Relaxed structures from a DFT study of H2O adsorbed on a free monolayer of WSe2

They can include metastable forms and reference structures, such as a clean host or a free molecule. Learned potentials proposed many of the starting structures, and made any amorphous part.

A slab (H2OSe32W16), relaxed in r2SCAN+rVV10 with the first atom held:
51
Lattice="13.1999 0 0 -6.5999 11.4314 0 0 0 20" pbc="T T F"
Se 1.65 0.953 5
Se 4.949 0.952 5
Se 8.25 0.952 5
Se 11.55 0.952 5
Se 0 3.811 5
Se 3.299 3.811 5
Se 6.6 3.811 5.003
Se 9.9 3.811 5.003
Se -1.65 6.669 5.001
Se 1.65 6.669 5.001
Se 4.95 6.669 5
Se 8.25 6.668 4.998
Se -3.3 9.526 5
Se 0 9.526 5.001
Se 3.3 9.526 5.001
Se 6.6 9.526 5
W 0 1.906 6.665
W 3.3 1.906 6.665
W 6.6 1.903 6.664
W 9.9 1.903 6.664
W -1.648 4.764 6.665
W 1.65 4.763 6.665
W 4.947 4.765 6.665
W 8.25 4.768 6.667
W -3.302 7.62 6.665
W 0 7.621 6.665
W 3.3 7.621 6.665
W 6.602 7.62 6.664
W -4.95 10.479 6.664
W -1.65 10.478 6.665
W 1.65 10.479 6.665
W 4.95 10.478 6.665
Se 1.65 0.952 8.329
Se 4.949 0.952 8.329
Se 8.25 0.952 8.33
Se 11.55 0.952 8.329
Se 0.001 3.81 8.33
Se 3.299 3.81 8.33
Se 6.598 3.81 8.325
Se 9.901 3.81 8.326
Se -1.651 6.669 8.33
Se 1.65 6.669 8.33
Se 4.951 6.67 8.33
Se 8.25 6.671 8.334
Se -3.301 9.525 8.329
Se -0.001 9.526 8.33
Se 3.3 9.526 8.33
Se 6.601 9.525 8.329
H 7.489 4.228 11.019
H 9.002 4.246 11.083
O 8.226 4.721 11.393

A slab (H2OSe32W16), relaxed in r2SCAN+rVV10 with the first atom held:
51
Lattice="13.1999 0 0 -6.5999 11.4314 0 0 0 20" pbc="T T F"
Se 1.65 0.953 5
Se 4.95 0.954 4.995
Se 8.249 0.954 4.997
Se 11.549 0.954 4.996
Se -0.001 3.812 4.996
Se 3.3 3.812 4.996
Se 6.6 3.812 4.997
Se 9.899 3.812 4.997
Se -1.651 6.669 4.996
Se 1.65 6.669 4.996
Se 4.95 6.669 4.996
Se 8.25 6.67 4.996
Se -3.301 9.527 4.994
Se 0 9.527 4.996
Se 3.3 9.527 4.996
Se 6.601 9.527 4.995
W -0.004 1.908 6.66
W 3.304 1.908 6.66
W 6.599 1.906 6.661
W 9.899 1.906 6.661
W -1.65 4.765 6.661
W 1.65 4.764 6.661
W 4.95 4.765 6.661
W 8.25 4.765 6.661
W -3.3 7.623 6.661
W 0 7.622 6.66
W 3.3 7.622 6.66
W 6.6 7.623 6.661
W -4.95 10.475 6.662
W -1.652 10.479 6.659
W 1.65 10.48 6.66
W 4.951 10.479 6.659
Se 1.65 0.955 8.318
Se 4.95 0.952 8.326
Se 8.249 0.953 8.325
Se 11.549 0.952 8.325
Se -0.001 3.813 8.325
Se 3.301 3.813 8.326
Se 6.6 3.812 8.326
Se 9.899 3.812 8.325
Se -1.651 6.67 8.325
Se 1.65 6.67 8.325
Se 4.95 6.67 8.325
Se 8.25 6.671 8.326
Se -3.299 9.526 8.328
Se -0.001 9.527 8.324
Se 3.3 9.527 8.324
Se 6.599 9.526 8.327
H -4.861 11.358 10.856
O -4.809 10.504 11.298
H -5.575 10.487 11.877

A slab (H2OSe32W16), relaxed in r2SCAN+rVV10 with the first atom held:
51
Lattice="13.1999 0 0 -6.5999 11.4314 0 0 0 20" pbc="T T F"
Se 1.65 0.953 5
Se 4.949 0.954 4.998
Se 8.25 0.953 4.998
Se 11.55 0.954 4.998
Se 0 3.811 5
Se 3.3 3.811 5
Se 6.599 3.811 4.998
Se 9.9 3.811 4.998
Se -1.651 6.668 5.001
Se 1.65 6.668 5
Se 4.951 6.668 5
Se 8.25 6.669 4.997
Se -3.301 9.525 5.002
Se 0 9.526 4.998
Se 3.299 9.526 4.998
Se 6.6 9.525 5.002
W 0 1.905 6.664
W 3.3 1.906 6.665
W 6.6 1.906 6.663
W 9.9 1.906 6.663
W -1.65 4.763 6.664
W 1.65 4.763 6.665
W 4.95 4.763 6.664
W 8.25 4.764 6.661
W -3.303 7.617 6.666
W -0.001 7.621 6.664
W 3.3 7.621 6.664
W 6.602 7.617 6.666
W -4.95 10.481 6.665
W -1.648 10.48 6.663
W 1.65 10.479 6.663
W 4.947 10.481 6.662
Se 1.65 0.954 8.33
Se 4.951 0.954 8.328
Se 8.25 0.953 8.327
Se 11.548 0.954 8.328
Se -0.001 3.811 8.329
Se 3.3 3.811 8.329
Se 6.601 3.811 8.328
Se 9.898 3.811 8.328
Se -1.651 6.668 8.33
Se 1.65 6.669 8.329
Se 4.95 6.668 8.33
Se 8.249 6.663 8.332
Se -3.297 9.527 8.324
Se 0.001 9.527 8.328
Se 3.299 9.527 8.328
Se 6.596 9.527 8.324
H -4.206 9.055 11.053
H 7.479 9.052 11.063
O 8.239 8.526 11.328

A slab (H2OSe32W16), relaxed in r2SCAN+rVV10 with the first atom held:
51
Lattice="13.1999 0 0 -6.5999 11.4314 0 0 0 20" pbc="T T F"
Se 1.65 0.953 5
Se 4.95 0.952 5.002
Se 8.25 0.952 5.003
Se 11.551 0.952 5.006
Se 0.001 3.81 5.006
Se 3.3 3.81 5.003
Se 6.6 3.811 5.003
Se 9.9 3.811 5.003
Se -1.65 6.668 5.003
Se 1.651 6.668 5.003
Se 4.95 6.668 5.003
Se 8.25 6.668 5.003
Se -3.3 9.526 5.002
Se 0.001 9.526 5.003
Se 3.3 9.525 5.003
Se 6.6 9.526 5.003
W 0.005 1.903 6.67
W 3.299 1.903 6.666
W 6.6 1.905 6.667
W 9.898 1.906 6.667
W -1.651 4.764 6.667
W 1.652 4.764 6.668
W 4.95 4.763 6.668
W 8.25 4.763 6.668
W -3.3 7.621 6.667
W 0.001 7.62 6.667
W 3.3 7.621 6.668
W 6.6 7.621 6.668
W -4.949 10.481 6.666
W -1.65 10.479 6.667
W 1.651 10.478 6.667
W 4.95 10.476 6.668
Se 1.653 0.951 8.335
Se 4.949 0.952 8.331
Se 8.249 0.952 8.332
Se 11.549 0.951 8.328
Se 0.001 3.811 8.329
Se 3.301 3.808 8.332
Se 6.6 3.81 8.332
Se 9.9 3.811 8.333
Se -1.65 6.669 8.332
Se 1.651 6.669 8.332
Se 4.951 6.668 8.333
Se 8.25 6.669 8.332
Se -3.3 9.527 8.331
Se 0 9.526 8.332
Se 3.3 9.525 8.332
Se 6.602 9.527 8.332
H -0.769 1.463 11.033
H -0.012 2.774 11.098
O 0.046 1.853 11.366
